Relaxed point defects in BaMg2 (P63/mmc)

Each is one defect in a periodic cell, named by the atoms that it adds and removes. Nearby atoms may have rearranged, and its site needn't be the most stable one. Unless it was free, the lattice is the bulk crystal's, which may come from another functional.

One interstitial H atom (Ba4HMg8), relaxed in r2SCAN with the lattice free:
13
Lattice="3.3605 5.7296 0 3.3605 -5.7296 0 0 0 -10.5881" pbc="T T T"
Mg 3.382 -5.653 -10.573
Ba 3.382 -1.842 -9.938
H 3.382 -0.087 -7.932
Mg 1.642 0.923 -7.932
Mg 5.122 0.923 -7.932
Mg 3.382 3.896 -7.932
Ba 3.382 -1.842 -5.926
Mg 3.382 -5.653 -5.291
Ba 3.382 2.022 -4.655
Mg 3.382 -3.803 -2.638
Mg 1.643 -0.822 -2.638
Mg 5.122 -0.822 -2.638
Ba 3.382 2.022 -0.62
